Relaxed crystal structures

MgRh2Ge (Fm-3m), relaxed in r2SCAN:
{"group": "Fm-3m", "cell": {"a": 6.052}, "sites": [["Mg", "4a", 0, 0, 0], ["Rh", "8c", 0.25, 0.25, 0.25], ["Ge", "4b", 0.5, 0.5, 0.5]]}

LiMgAg2 (Fm-3m), relaxed in r2SCAN:
{"group": "Fm-3m", "cell": {"a": 6.469}, "sites": [["Mg", "4a", 0, 0, 0], ["Ag", "8c", 0.25, 0.25, 0.25], ["Li", "4b", 0.5, 0.5, 0.5]]}

MgRh2Ga (Fm-3m), relaxed in PBEsol:
{"group": "Fm-3m", "cell": {"a": 6.037}, "sites": [["Mg", "4a", 0, 0, 0], ["Rh", "8c", 0.25, 0.25, 0.25], ["Ga", "4b", 0.5, 0.5, 0.5]]}

Mg2RhPd (Fm-3m), relaxed in PBEsol:
{"group": "Fm-3m", "cell": {"a": 6.208}, "sites": [["Rh", "4a", 0, 0, 0], ["Mg", "8c", 0.25, 0.25, 0.25], ["Pd", "4b", 0.5, 0.5, 0.5]]}

MgPd2Sn (Fm-3m), relaxed in r2SCAN:
{"group": "Fm-3m", "cell": {"a": 6.44}, "sites": [["Mg", "4a", 0, 0, 0], ["Pd", "8c", 0.25, 0.25, 0.25], ["Sn", "4b", 0.5, 0.5, 0.5]]}

MgIr2Al (P4/mmm), relaxed in r2SCAN:
{"group": "P4/mmm", "cell": {"a": 3.021, "c": 6.141}, "sites": [["Mg", "1a", 0, 0, 0], ["Al", "1b", 0, 0, 0.5], ["Ir", "2h", 0.5, 0.5, 0.2642]]}

MgIr2Al (Pmma), relaxed in r2SCAN:
{"group": "Pmma", "cell": {"a": 4.307, "b": 3.032, "c": 8.573}, "sites": [["Mg", "2e", 0.25, 0, 0.1224], ["Al", "2e", 0.25, 0, 0.626], ["Ir", "2f", 0.25, 0.5, 0.384], ["Ir", "2f", 0.25, 0.5, 0.8629]]}
